Relaxed point defects in In2GeSe4 (C2/m)

Each is one defect in a periodic cell, named by the atoms that it adds and removes. Nearby atoms may have rearranged, and its site needn't be the most stable one. Unless it was free, the lattice is the bulk crystal's, which may come from another functional.

Ti in place of one In atom (Ge8In15Se32Ti, charge +1), loosely relaxed in r2SCAN+rVV10:
56
Lattice="2.8281 7.9862 -6.1692 2.8281 -7.9862 -6.1692 -11.341 0 -6.1151" pbc="T T T"
Ti -2.594 -0.001 -16.66
Se -5.111 -0.006 -15.804
In -4.465 -1.963 -14.044
In -4.467 1.952 -14.045
Se -6.574 -1.989 -12.374
Se 0.534 -0.001 -12.413
Se -6.574 1.992 -12.374
Se -6.486 -6.101 -12.283
Ge -1.38 -1.985 -12.316
Ge -1.387 1.984 -12.312
Se -6.488 6.096 -12.291
Se -3.397 -3.975 -12.24
Se -3.403 0.005 -12.238
Se -3.388 3.979 -12.235
In -5.465 -3.972 -10.523
In 1.616 -2.004 -10.53
In -5.516 0.007 -10.539
In 1.614 2.017 -10.533
In -5.469 3.984 -10.528
Se -0.973 -5.983 -9.579
Se -0.961 -2.002 -9.606
Se -0.965 1.995 -9.608
Se -0.979 5.981 -9.581
Se -8.022 -4.042 -9.545
Se -8.072 -0.005 -9.537
Se -8.026 4.034 -9.546
Se -4.704 -6.11 -8.966
Se -4.703 6.106 -8.963
Se 2.38 -4.008 -8.91
Se -4.743 -1.976 -8.857
Se 2.38 0.01 -8.904
Se -4.745 1.991 -8.852
Se 2.377 4.02 -8.91
In -0.206 -0.001 -7.952
In -0.2 -3.999 -7.926
In -7.317 -2.02 -7.91
In -7.319 2.013 -7.91
In -0.204 4 -7.93
Se -2.332 3.966 -6.253
Se -2.325 -3.968 -6.246
Se -2.283 0 -6.235
Ge 2.811 0.005 -6.182
Se 0.84 -5.97 -6.088
Ge 2.807 -4.009 -6.147
Ge -4.286 -2.006 -6.11
Se 0.874 -2.022 -6.107
Ge -4.274 2.004 -6.117
Se 0.873 2.031 -6.111
Ge 2.805 4.02 -6.147
Se 0.834 5.974 -6.09
Se -6.306 -0.004 -5.921
In -1.233 -1.995 -4.404
In -1.228 1.999 -4.402
Se -0.462 0.004 -2.758
In -3.025 0 -1.779
Ge 0.014 0.007 -0.038

Ti in place of one In atom (Ge8In15Se32Ti, charge -1, atomic moments summing to 1.6 μB), loosely relaxed in r2SCAN+rVV10:
56
Lattice="2.8281 7.9862 -6.1692 2.8281 -7.9862 -6.1692 -11.341 0 -6.1151" pbc="T T T"
Ti -2.693 0.004 -16.713
Se -5.206 -0.011 -15.737
In -4.453 -1.983 -14.08
In -4.448 1.959 -14.075
Se -6.55 -1.993 -12.355
Ge -1.412 -2.002 -12.373
Se 0.552 0.001 -12.421
Se -6.553 1.986 -12.356
Ge -1.417 1.998 -12.37
Ge -8.462 -7.978 -12.255
Se -6.502 -6.045 -12.278
Se -3.368 -3.965 -12.264
Ge -8.493 -0.003 -12.285
Se -3.373 3.972 -12.266
Se -6.506 6.051 -12.279
Ge -8.503 -3.996 -12.194
Se -3.383 0.012 -12.216
Ge -8.506 3.993 -12.191
In 1.599 -2.003 -10.556
In 1.595 2.016 -10.561
In -5.461 -4.007 -10.499
In -5.503 0.01 -10.538
In -5.461 4.02 -10.5
Se -0.959 -5.99 -9.573
Se -0.962 -2.008 -9.597
Se -8.081 -0.009 -9.552
Se -0.966 2.004 -9.599
Se -0.97 5.989 -9.575
Se -8.087 -3.999 -9.513
Se -8.089 3.97 -9.518
Se -4.724 -6.068 -8.946
Se 2.368 -3.997 -8.914
Se -4.711 -1.978 -8.878
Se 2.366 0.008 -8.916
Se -4.704 1.997 -8.876
Se 2.363 4.01 -8.918
Se -4.732 6.077 -8.937
In -0.203 -0.001 -7.957
In -0.184 -3.995 -7.919
In -7.296 -1.988 -7.892
In -7.287 1.97 -7.889
In -0.187 3.999 -7.924
Se -2.316 -3.971 -6.262
Se -2.318 3.974 -6.265
Ge -4.305 -1.983 -6.166
Se -2.284 0 -6.247
Ge -4.303 1.997 -6.163
Se 0.862 -5.965 -6.074
Se 0.88 -2.004 -6.088
Se 0.876 2.013 -6.092
Se 0.861 5.97 -6.071
Se -6.292 0.004 -6.036
In -1.242 -1.994 -4.407
In -1.235 2.002 -4.401
Se -0.457 0.004 -2.751
In -3.004 -0.002 -1.761

Ti in place of one In atom (Ge8In15Se32Ti, charge -2, atomic moments summing to 0.9 μB), relaxed in r2SCAN+rVV10:
56
Lattice="2.8281 7.9862 -6.1692 2.8281 -7.9862 -6.1692 -11.341 0 -6.1151" pbc="T T T"
Ti -2.716 0.02 -16.739
Se -5.217 -0.015 -15.721
In -4.445 -2.001 -14.094
In -4.429 1.964 -14.082
Ge -1.418 -2.007 -12.42
Se 0.553 0.001 -12.411
Ge -1.427 1.992 -12.394
Se -6.514 -6.042 -12.269
Se -3.349 -3.975 -12.281
Se -6.552 -1.982 -12.329
Ge -8.469 -0.01 -12.252
Se -6.559 1.972 -12.339
Se -3.35 3.983 -12.289
Se -6.51 6.056 -12.255
Se -3.384 0.019 -12.223
Ge -8.484 -3.982 -12.125
Ge -8.493 3.977 -12.116
In -5.458 -4.021 -10.48
In 1.598 -2.013 -10.546
In -5.51 0.018 -10.525
In 1.597 2.024 -10.548
In -5.461 4.029 -10.489
Se -0.964 -6.005 -9.576
Se -0.966 -1.998 -9.606
Se -0.968 1.992 -9.605
Se -0.978 6.006 -9.574
Se -8.186 -4.006 -9.474
Se -8.135 -0.014 -9.533
Se -8.199 3.968 -9.481
Se -4.682 -6.12 -8.966
Se -4.71 6.134 -8.961
Se 2.369 -4.004 -8.911
Se -4.647 -1.966 -8.904
Se 2.368 0.007 -8.914
Se -4.644 1.99 -8.897
Se 2.362 4.023 -8.919
In -0.194 -0.005 -7.954
In -0.178 -4.002 -7.927
In -7.282 -1.995 -7.907
In -7.274 1.969 -7.906
In -0.18 4.011 -7.931
Se -2.325 -3.961 -6.279
Se -2.33 3.971 -6.281
Ge -4.316 -1.986 -6.221
Se -2.276 0.001 -6.246
Ge -4.32 2.006 -6.208
Se 0.857 -5.95 -6.071
Se 0.884 -2.013 -6.081
Ge -11.246 0.012 -6.089
Se 0.875 2.025 -6.087
Se 0.854 5.954 -6.07
Se -6.3 0.008 -6.047
In -1.256 -1.997 -4.413
In -1.243 2 -4.397
Se -0.445 -0.001 -2.75
In -2.991 -0.001 -1.754

Ti in place of one In atom (Ge8In15Se32Ti, atomic moments summing to 0.8 μB), loosely relaxed in r2SCAN+rVV10:
56
Lattice="2.8281 7.9862 -6.1692 2.8281 -7.9862 -6.1692 -11.341 0 -6.1151" pbc="T T T"
Ti -2.694 -0.001 -16.669
Se -5.196 -0.002 -15.775
In -4.442 -1.969 -14.065
In -4.445 1.969 -14.066
Se -6.557 -1.991 -12.367
Ge -1.38 -1.999 -12.361
Se 0.55 -0.001 -12.423
Se -6.557 1.992 -12.365
Ge -1.383 1.996 -12.366
Se -6.509 -6.05 -12.282
Se -3.382 -3.967 -12.257
Se -3.399 0.003 -12.252
Se -3.379 3.973 -12.259
Se -6.506 6.051 -12.279
Ge -8.52 -4.003 -12.237
Ge -8.524 4.012 -12.234
In -5.508 0.002 -10.551
In -5.457 -3.995 -10.507
In 1.607 -2.004 -10.541
In 1.603 2.013 -10.547
In -5.456 3.999 -10.507
Se -0.971 -5.979 -9.573
Se -0.963 -2.007 -9.598
Se -0.967 1.997 -9.6
Se -0.971 5.976 -9.575
Se -8.055 -4.009 -9.524
Se -8.073 0.001 -9.534
Se -8.053 4.006 -9.525
Se -4.711 -6.063 -8.951
Se -4.704 6.066 -8.952
Se 2.377 -4.004 -8.911
Se -4.739 -1.976 -8.867
Se 2.381 0.009 -8.91
Se -4.742 1.981 -8.862
Se 2.371 4.014 -8.911
In -0.202 -0.001 -7.953
In -0.189 -3.993 -7.924
In -7.308 -1.998 -7.89
In -7.31 1.999 -7.888
In -0.194 3.987 -7.928
Se -2.316 -3.976 -6.253
Se -2.319 3.971 -6.255
Se -2.287 0 -6.241
Ge 2.828 0.004 -6.184
Se 0.854 -5.971 -6.081
Ge -4.296 -1.992 -6.124
Se 0.873 -2.008 -6.096
Ge -11.303 0.005 -6.133
Ge -4.29 1.992 -6.125
Se 0.873 2.014 -6.095
Se 0.848 5.975 -6.084
Se -6.295 -0.001 -5.962
In -1.237 -1.991 -4.404
In -1.237 1.996 -4.402
Se -0.454 0.004 -2.756
In -3.009 0.001 -1.772

Ti in place of one In atom (Ge8In15Se32Ti, charge +1), relaxed in HSE06:
56
Lattice="2.8281 7.9862 -6.1692 2.8281 -7.9862 -6.1692 -11.341 0 -6.1151" pbc="T T T"
Ti -2.604 0.005 -16.683
Se -5.084 -0.007 -15.809
In -4.47 -1.96 -14.044
In -4.469 1.948 -14.046
Se -6.568 -1.994 -12.366
Se 0.544 -0.001 -12.407
Se -6.565 1.995 -12.366
Se -6.48 -6.117 -12.272
Ge -1.375 -1.98 -12.313
Ge -1.38 1.979 -12.314
Se -6.478 6.115 -12.276
Se -3.406 -3.977 -12.243
Se -3.413 0.004 -12.242
Se -3.401 3.98 -12.239
In -5.452 -3.984 -10.512
In 1.633 -2.005 -10.521
In -5.507 0.004 -10.532
In 1.63 2.022 -10.526
In -5.456 3.994 -10.515
Se -0.952 -5.985 -9.588
Se -0.937 -2.003 -9.619
Se -0.942 1.994 -9.621
Se -0.955 5.98 -9.589
Se -7.994 -4.047 -9.542
Se -8.051 -0.005 -9.534
Se -8 4.035 -9.543
Se -4.724 -6.138 -8.983
Se -4.727 6.142 -8.984
Se 2.359 -4.006 -8.904
Se -4.762 -1.982 -8.857
Se 2.35 0.011 -8.891
Se -4.769 1.994 -8.851
Se 2.354 4.022 -8.903
In -0.221 -0.001 -7.96
In -0.212 -4.004 -7.936
In -7.322 -2.014 -7.907
In -7.327 2.007 -7.906
In -0.217 4.001 -7.939
Se -2.332 3.964 -6.253
Se -2.325 -3.967 -6.247
Se -2.267 0 -6.232
Ge 2.818 0.004 -6.182
Se 0.825 -5.965 -6.095
Ge 2.8 -4.006 -6.141
Ge -4.285 -2.01 -6.112
Se 0.874 -2.029 -6.113
Ge -4.275 2.009 -6.118
Se 0.872 2.037 -6.115
Ge 2.799 4.017 -6.139
Se 0.82 5.967 -6.097
Se -6.318 -0.005 -5.901
In -1.22 -1.993 -4.404
In -1.217 2 -4.401
Se -0.488 0.006 -2.756
In -3.039 0 -1.787
Ge 0.012 0.006 -0.038

Ti in place of one In atom (Ge8In15Se32Ti, atomic moments summing to 0.9 μB), relaxed in HSE06:
56
Lattice="2.8281 7.9862 -6.1692 2.8281 -7.9862 -6.1692 -11.341 0 -6.1151" pbc="T T T"
Ti -2.713 -0.004 -16.703
Se -5.168 -0.001 -15.773
In -4.447 -1.969 -14.063
In -4.452 1.969 -14.061
Se -6.55 -1.994 -12.369
Ge -1.388 -2.001 -12.372
Se 0.549 0 -12.418
Se -6.551 1.995 -12.367
Ge -1.392 1.999 -12.379
Se -6.505 -6.053 -12.284
Se -3.409 0.002 -12.254
Se -6.504 6.053 -12.284
Ge -8.521 -4.002 -12.232
Se -3.399 -3.983 -12.245
Ge -8.524 4.009 -12.229
Se -3.397 3.989 -12.243
In -5.444 -4.001 -10.49
In 1.62 -2.008 -10.538
In -5.501 0.002 -10.546
In 1.614 2.021 -10.543
In -5.444 4.006 -10.489
Se -0.946 -5.988 -9.585
Se -0.936 -2.002 -9.604
Se -0.942 1.992 -9.605
Se -0.948 5.983 -9.586
Se -8.018 -4.01 -9.53
Se -8.055 -0.003 -9.538
Se -8.017 4.006 -9.531
Se -4.736 -6.082 -8.947
Se 2.358 -4.002 -8.903
Se -4.75 -1.973 -8.869
Se 2.35 0.01 -8.901
Se -4.753 1.982 -8.864
Se 2.354 4.015 -8.903
Se -4.726 6.084 -8.946
In -0.217 -0.001 -7.955
In -0.202 -3.993 -7.933
In -7.306 -1.985 -7.886
In -7.309 1.983 -7.886
In -0.206 3.988 -7.938
Se -2.315 -3.982 -6.255
Se -2.317 3.977 -6.257
Se -2.279 0 -6.233
Ge 2.831 0.003 -6.186
Se 0.844 -5.966 -6.085
Ge -4.293 -1.984 -6.126
Se 0.873 -2.014 -6.096
Ge -11.313 0.005 -6.128
Ge -4.288 1.985 -6.128
Se 0.874 2.02 -6.096
Se 0.841 5.97 -6.087
Se -6.291 -0.002 -5.952
In -1.224 -1.993 -4.401
In -1.222 2.001 -4.4
Se -0.485 0.006 -2.755
In -3.027 -0.001 -1.776

Ti in place of one In atom (Ge8In15Se32Ti, charge -1, atomic moments summing to 1.6 μB), relaxed in HSE06:
56
Lattice="2.8281 7.9862 -6.1692 2.8281 -7.9862 -6.1692 -11.341 0 -6.1151" pbc="T T T"
Ge -5.624 0.004 -18.401
Ti -2.734 0.009 -16.717
Se -5.262 -0.011 -15.71
In -4.458 -1.975 -14.095
In -4.452 1.953 -14.093
Se -6.532 -1.996 -12.359
Ge -1.419 -2.018 -12.396
Se 0.551 0.001 -12.418
Se -6.534 1.994 -12.361
Ge -1.423 2.014 -12.389
Se -6.506 -6.013 -12.288
Ge -8.493 -0.002 -12.296
Se -6.505 6.013 -12.286
Ge -8.501 -3.998 -12.209
Se -3.386 -3.985 -12.243
Se -3.382 0.008 -12.231
Ge -8.505 3.994 -12.205
Se -3.387 3.991 -12.245
In 1.605 -2.007 -10.559
In 1.601 2.024 -10.562
In -5.441 -4.015 -10.49
In -5.483 0.007 -10.549
In -5.439 4.024 -10.491
Se -0.94 -5.992 -9.581
Se -0.939 -2.009 -9.593
Se -8.049 -0.01 -9.562
Se -0.944 2.001 -9.592
Se -0.946 5.99 -9.582
Se -8.034 -3.99 -9.531
Se -8.033 3.967 -9.535
Se -4.754 -6.042 -8.912
Se 2.351 -3.996 -8.911
Se -4.736 -1.976 -8.883
Se 2.327 0.01 -8.909
Se -4.734 1.99 -8.881
Se 2.345 4.013 -8.911
Se -4.765 6.054 -8.907
In -0.218 -0.003 -7.954
In -0.193 -3.994 -7.925
In -7.298 -1.973 -7.877
In -7.295 1.956 -7.876
In -0.197 3.997 -7.928
Se -2.307 -3.976 -6.257
Se -2.31 3.981 -6.259
Ge -4.305 -1.959 -6.168
Se -2.282 0 -6.241
Ge -4.301 1.974 -6.165
Se 0.864 -5.966 -6.074
Se 0.883 -2.005 -6.082
Se 0.88 2.012 -6.084
Se 0.861 5.971 -6.075
Se -6.271 0.007 -6.04
In -1.229 -1.991 -4.407
In -1.223 2 -4.4
Se -0.486 0.005 -2.75
In -3.018 -0.002 -1.762

Ti in place of one In atom (Ge8In15Se32Ti, charge -2, atomic moments summing to 1 μB), relaxed in HSE06:
56
Lattice="2.8281 7.9862 -6.1692 2.8281 -7.9862 -6.1692 -11.341 0 -6.1151" pbc="T T T"
Ti -2.732 0.013 -16.725
Se -5.256 -0.014 -15.707
In -4.449 -1.987 -14.102
In -4.437 1.956 -14.094
Ge -1.417 -2.015 -12.433
Se 0.557 0.001 -12.411
Ge -1.423 1.999 -12.41
Se -6.513 -6.033 -12.26
Se -3.36 -3.982 -12.286
Se -6.542 -1.983 -12.326
Ge -8.467 -0.006 -12.257
Se -6.546 1.981 -12.333
Se -3.358 3.989 -12.29
Se -6.512 6.039 -12.252
Se -3.383 0.014 -12.247
Ge -8.489 -3.984 -12.13
Ge -8.496 3.98 -12.126
In 1.605 -2.015 -10.551
In 1.605 2.031 -10.551
In -5.449 -4.025 -10.484
In -5.494 0.012 -10.54
In -5.448 4.03 -10.493
Se -0.933 -5.998 -9.581
Se -0.936 -2.004 -9.598
Se -0.938 1.996 -9.598
Se -0.942 5.999 -9.578
Se -8.141 -3.996 -9.481
Se -8.096 -0.013 -9.537
Se -8.148 3.965 -9.487
Se -4.708 -6.079 -8.939
Se 2.347 -4.001 -8.91
Se -4.688 -1.97 -8.902
Se 2.328 0.009 -8.91
Se -4.684 1.991 -8.9
Se 2.343 4.02 -8.914
Se -4.727 6.089 -8.933
In -0.211 -0.004 -7.956
In -0.184 -4 -7.925
In -7.297 -1.985 -7.888
In -7.291 1.963 -7.889
In -0.187 4.007 -7.929
Se -2.316 -3.966 -6.275
Se -2.324 3.977 -6.28
Ge -4.314 -1.98 -6.224
Se -2.268 0.001 -6.243
Ge -4.317 1.994 -6.214
Se 0.852 -5.948 -6.074
Se 0.884 -2.01 -6.078
Ge -11.244 0.007 -6.07
Se -6.288 0.008 -6.077
Se 0.875 2.024 -6.081
Se 0.85 5.955 -6.074
In -1.238 -1.997 -4.411
In -1.228 2.002 -4.397
Se -0.478 0.002 -2.747
In -3.008 0 -1.759

Rh in place of one Ge atom (Ge7In16RhSe32, charge +1), relaxed in r2SCAN+rVV10:
56
Lattice="2.8281 7.9862 -6.1692 2.8281 -7.9862 -6.1692 -11.341 0 -6.1151" pbc="T T T"
In -2.604 0.009 -16.702
Se -5.245 0.002 -15.912
In -4.527 -1.997 -14.156
In -4.52 2.004 -14.152
Se -6.666 -6.191 -12.384
Se -6.589 -2.045 -12.422
Ge -1.423 -1.972 -12.373
Se -3.497 0.002 -12.356
Se 0.429 0 -12.446
Se -6.585 2.048 -12.419
Ge -1.415 1.98 -12.375
Se -6.666 6.19 -12.38
Se -3.5 -4.111 -12.26
Se -3.499 4.114 -12.256
In 1.665 -1.977 -10.562
In 1.662 1.984 -10.563
In -5.491 -3.916 -10.499
In -5.488 0.006 -10.537
In -5.496 3.93 -10.497
Se -0.934 -5.971 -9.578
Se -8.083 -3.971 -9.586
Se -0.957 -1.967 -9.58
Se -8.067 -0.004 -9.585
Se -0.962 1.954 -9.578
Se -8.09 3.975 -9.589
Se -0.932 5.962 -9.576
Se -4.741 -5.953 -8.878
Se 2.402 -3.969 -8.874
Se -4.727 -1.953 -8.877
Se 2.372 0.005 -8.881
Se -4.73 1.966 -8.876
Se 2.399 3.98 -8.875
Se -4.747 5.973 -8.876
In -0.188 -3.929 -7.962
In -0.191 3.918 -7.962
In -7.347 -1.979 -7.902
In -0.204 -0.007 -7.928
In -7.354 1.981 -7.909
Se -2.176 -4.11 -6.199
Ge 2.831 -4.011 -6.178
Ge 2.825 0.006 -6.178
Ge 2.825 4.019 -6.175
Se -2.172 4.107 -6.193
Se 0.988 -6.183 -6.081
Ge -4.267 -1.974 -6.073
Se -2.173 -0.001 -6.096
Ge -4.275 1.981 -6.08
Se 0.992 6.192 -6.08
Se 0.911 -2.049 -6.043
Se -6.104 0.002 -6.005
Se 0.912 2.049 -6.037
In -1.153 -1.992 -4.307
In -1.161 2.007 -4.317
Se -0.437 0.008 -2.55
In -3.072 -0.002 -1.754
Rh 0.003 0.002 -0.005

Rh in place of one Ge atom (Ge7In16RhSe32, charge +3), loosely relaxed in r2SCAN+rVV10:
56
Lattice="2.8281 7.9862 -6.1692 2.8281 -7.9862 -6.1692 -11.341 0 -6.1151" pbc="T T T"
Se -5.961 -0.258 -16.04
In -4.572 -1.973 -14.201
In -4.351 2.204 -13.861
Se -6.596 -6.186 -12.352
Se -6.587 -2.055 -12.407
Ge -1.429 -1.987 -12.436
Se -3.517 -0.005 -12.404
Se 0.553 -0.026 -12.441
Se -6.605 1.993 -12.418
Ge -1.312 1.96 -12.382
Se -3.45 -4.087 -12.311
Se -6.589 6.253 -12.331
Ge -8.494 3.879 -12.171
Se -3.452 4.134 -12.205
Se 4.251 -1.69 -11.429
In -5.497 -3.993 -10.56
In -5.513 -0.064 -10.563
In 1.694 2.021 -10.565
In 1.518 -1.908 -10.512
In -5.461 3.892 -10.467
Se -0.91 -5.841 -9.675
Se -1.056 1.942 -9.673
Se -8.103 -4.104 -9.551
Se -1.075 -2 -9.614
Se -8.086 -0.036 -9.563
Se -8.031 3.884 -9.56
Se -0.942 6.018 -9.589
Se -4.789 -6.053 -8.952
Se 2.422 -3.879 -8.855
Se -4.77 -2.031 -8.899
Se -4.685 1.912 -8.928
Se -4.833 6.03 -8.934
Se 2.171 0.052 -8.795
Se 2.291 3.997 -8.8
In -0.305 3.866 -8.1
In -0.169 -3.886 -7.956
In -7.369 -2.042 -7.952
In -0.358 -0.023 -7.996
In -7.279 1.921 -7.902
Se -2.164 -4.109 -6.204
Ge 2.792 -4.007 -6.157
Ge -4.12 -1.933 -6.179
Rh -11.262 0.064 -6.189
Ge -4.204 2.056 -6.192
Se -2.093 4.196 -6.202
Se 1.001 -6.161 -6.139
Se -5.931 0.035 -6.12
Se -2.159 0.002 -6.086
Ge 2.764 -0.02 -6.124
Se 0.907 -2.08 -6.017
Se 0.881 2.072 -6.029
In -8.027 -0.004 -4.561
In -1.155 -2.017 -4.307
In -1.08 2.057 -4.24
Se -0.507 -0.019 -2.53
In -3.141 0.172 -1.914

Rh in place of one Ge atom (Ge7In16RhSe32, charge -1, atomic moments summing to 1.7 μB), loosely relaxed in r2SCAN+rVV10:
56
Lattice="2.8281 7.9862 -6.1692 2.8281 -7.9862 -6.1692 -11.341 0 -6.1151" pbc="T T T"
In -2.65 0.002 -16.705
Se -5.246 -0.005 -15.818
In -4.497 -1.97 -14.142
In -4.494 1.961 -14.146
Se -6.615 -6.118 -12.367
Se -6.571 -2.024 -12.402
Se 0.481 0 -12.417
Se -6.567 2.022 -12.404
Se -6.616 6.113 -12.369
Ge -1.441 -1.995 -12.333
Se -3.437 0.001 -12.256
Ge -1.434 1.999 -12.339
Ge -8.507 4.008 -12.283
Se -3.432 -4.034 -12.237
Se -3.431 4.038 -12.233
In 1.64 -1.997 -10.586
In 1.64 2.004 -10.584
In -5.517 -4.002 -10.536
In -5.486 0.003 -10.499
In -5.519 4.008 -10.533
Se -0.973 -5.987 -9.591
Se -8.093 -3.982 -9.557
Se -0.955 -2.022 -9.556
Se -8.061 -0.005 -9.557
Se -0.954 2.014 -9.556
Se -8.096 3.972 -9.556
Se -0.975 5.976 -9.589
Se -4.705 -5.977 -8.864
Se 2.416 -3.972 -8.897
Se -4.727 -2.014 -8.897
Se 2.38 0.004 -8.896
Se -4.725 2.022 -8.897
Se 2.414 3.983 -8.897
Se -4.709 5.987 -8.862
In -0.195 -0.003 -7.953
In -0.162 -4.009 -7.919
In -7.322 -2.004 -7.868
In -7.321 1.996 -7.867
In -0.162 4.001 -7.916
Se -2.25 -4.038 -6.219
Ge 2.829 -4.01 -6.171
Se -2.245 -0.001 -6.197
Ge 2.829 -0.001 -6.169
Se -2.251 4.033 -6.216
Se 0.935 -6.114 -6.084
Ge -4.247 -1.999 -6.113
Se 0.886 -2.023 -6.05
Rh -11.339 -0.001 -6.115
Ge -4.24 1.994 -6.119
Se 0.933 6.116 -6.088
Se -6.163 0 -6.036
Se 0.889 2.024 -6.049
In -1.186 -1.961 -4.308
In -1.184 1.969 -4.311
Se -0.435 0.004 -2.636
In -3.031 -0.002 -1.748

Rh in place of one Ge atom (Ge7In16RhSe32, charge -3), loosely relaxed in r2SCAN+rVV10:
56
Lattice="2.8281 7.9862 -6.1692 2.8281 -7.9862 -6.1692 -11.341 0 -6.1151" pbc="T T T"
In -2.591 0.002 -16.703
Se -5.228 -0.004 -15.858
In -4.494 -1.977 -14.136
In -4.485 1.967 -14.133
Se -6.598 -2.003 -12.406
Se 0.462 -0.001 -12.365
Se -6.593 1.998 -12.407
Se -6.649 -6.154 -12.347
Se -3.4 -4.025 -12.258
Ge -1.465 -2.01 -12.298
Se -3.391 -0.001 -12.259
Ge -1.457 2.008 -12.304
Ge -8.503 3.989 -12.287
Se -3.403 4.033 -12.256
Se -6.648 6.149 -12.35
Rh -8.511 7.984 -12.283
In -5.539 -4.028 -10.571
In 1.64 -1.99 -10.593
In 1.644 1.993 -10.59
In -5.538 4.024 -10.565
In -5.487 0.003 -10.528
Se -0.991 -5.983 -9.59
Se -8.067 -0.001 -9.575
Se -1.001 5.974 -9.589
Se -8.122 -3.991 -9.544
Se -0.963 -2.019 -9.517
Se -0.949 2.015 -9.516
Se -8.133 3.976 -9.546
Se -4.681 -5.976 -8.863
Se 2.453 -3.981 -8.908
Se -4.731 -2.017 -8.935
Se 2.386 0.002 -8.879
Se -4.717 2.019 -8.937
Se 2.44 3.991 -8.91
Se -4.687 5.984 -8.863
In -0.144 -4.024 -7.886
In -7.325 -1.996 -7.865
In -0.193 -0.003 -7.921
In -7.318 1.991 -7.859
In -0.145 4.027 -7.881
Se -2.279 -4.032 -6.194
Ge 2.826 -3.99 -6.173
Se -2.293 0.001 -6.196
Ge 2.828 -0.001 -6.168
Ge -4.215 2.009 -6.153
Se -2.283 4.024 -6.191
Se 0.968 -6.149 -6.11
Ge -4.224 -2.007 -6.147
Se -6.145 -0.001 -6.088
Se 0.966 6.153 -6.11
Se 0.911 -1.997 -6.045
Se 0.917 2.002 -6.049
In -1.198 -1.965 -4.319
In -1.185 1.972 -4.318
Se -0.451 0.005 -2.593
In -3.09 -0.004 -1.75

Rh in place of one Ge atom (Ge7In16RhSe32, charge -2, atomic moments summing to 0.9 μB), relaxed in r2SCAN+rVV10:
56
Lattice="2.8281 7.9862 -6.1692 2.8281 -7.9862 -6.1692 -11.341 0 -6.1151" pbc="T T T"
In -2.643 0.004 -16.707
Se -5.261 -0.017 -15.843
In -4.518 1.952 -14.164
In -4.509 -1.985 -14.14
Se -6.655 -6.139 -12.361
Se -6.611 -2.025 -12.42
Se 0.464 -0.014 -12.389
Se -6.585 2.005 -12.416
Se -6.632 6.145 -12.356
Se -3.455 -4.031 -12.251
Ge -1.479 -1.965 -12.319
Se -3.458 -0.011 -12.262
Rh 5.643 0.001 -12.34
Ge -1.448 2.063 -12.336
Se -3.402 4.035 -12.225
In -5.544 -3.999 -10.554
In 1.624 -1.982 -10.597
In 1.614 2.01 -10.585
In -5.557 4.046 -10.561
In -5.493 0.026 -10.489
Se -1.008 -5.99 -9.597
Se -8.112 -3.986 -9.557
Se -8.069 -0.005 -9.569
Se -0.982 5.969 -9.59
Se -0.971 -2.036 -9.534
Se -0.978 2.023 -9.535
Se -8.149 3.971 -9.548
Se -4.726 -5.963 -8.862
Se 2.438 -3.964 -8.907
Se -4.727 -2.011 -8.916
Se 2.365 0.01 -8.885
Se -4.738 2.051 -8.914
Se 2.409 3.993 -8.898
Se -4.705 5.999 -8.855
In -0.212 -0.011 -7.955
In -0.151 -4.036 -7.891
In -7.322 -2.002 -7.865
In -7.337 1.992 -7.856
In -0.159 4.011 -7.891
Se -2.306 -4.028 -6.226
Ge 2.829 -3.991 -6.198
Se -2.256 0.018 -6.189
Ge 2.816 0.001 -6.17
Se -2.257 4.036 -6.202
Se 0.919 -6.143 -6.1
Ge -4.26 -2.054 -6.11
Se -6.176 0.02 -6.064
Ge -4.229 1.977 -6.131
Ge 2.815 3.993 -6.145
Se 0.941 6.141 -6.096
Se 0.874 -1.999 -6.039
Se 0.901 2.026 -6.036
In -1.189 -1.944 -4.288
In -1.204 1.993 -4.318
Se -0.448 0.026 -2.613
In -3.067 0.004 -1.746

Rh in place of one Ge atom (Ge7In16RhSe32, atomic moments summing to 0.8 μB), relaxed in r2SCAN+rVV10:
56
Lattice="2.8281 7.9862 -6.1692 2.8281 -7.9862 -6.1692 -11.341 0 -6.1151" pbc="T T T"
In -2.597 0.005 -16.725
Se -5.224 -0.007 -15.922
In -4.522 -1.995 -14.151
In -4.521 1.984 -14.156
Se -6.639 -6.148 -12.371
Se -6.592 -2.04 -12.425
Se 0.45 -0.007 -12.398
Se -6.584 2.036 -12.423
Ge -1.432 2.022 -12.354
Se -6.62 6.131 -12.369
Se -3.456 -4.071 -12.261
Ge -1.447 -1.999 -12.345
Se -3.497 -0.003 -12.349
Ge -8.509 4.021 -12.285
Se -3.433 4.067 -12.251
In 1.649 -1.975 -10.575
In 1.64 1.996 -10.574
In -5.513 3.984 -10.55
In -5.509 -3.959 -10.541
In -5.482 0.01 -10.531
Se -0.937 -5.979 -9.589
Se -8.081 -3.98 -9.578
Se -0.945 -1.996 -9.555
Se -8.044 -0.009 -9.582
Se -0.951 1.981 -9.559
Se -8.091 3.975 -9.576
Se -0.933 5.969 -9.585
Se -4.749 -5.965 -8.874
Se 2.406 -3.968 -8.885
Se -4.731 -1.978 -8.902
Se 2.363 0.011 -8.877
Se -4.738 2.001 -8.906
Se 2.4 3.986 -8.883
Se -4.747 5.983 -8.87
In -0.172 -3.979 -7.912
In -7.322 -1.993 -7.885
In -0.2 -0.006 -7.931
In -7.333 1.981 -7.89
In -0.172 3.961 -7.919
Se -2.247 -4.065 -6.207
Ge 2.825 -4.015 -6.177
Ge 2.829 0.003 -6.172
Se -2.223 4.074 -6.199
Se 0.939 -6.126 -6.09
Ge -4.248 -2.017 -6.105
Se -6.13 0.01 -6.06
Se -2.182 0.005 -6.11
Ge -4.242 2.006 -6.115
Se 0.962 6.15 -6.089
Se 0.905 -2.033 -6.038
Se 0.915 2.043 -6.033
In -1.158 -1.978 -4.302
In -1.164 2.004 -4.315
Se -0.458 0.013 -2.536
In -3.085 -0.001 -1.733
Rh 0.002 0.003 -0.003
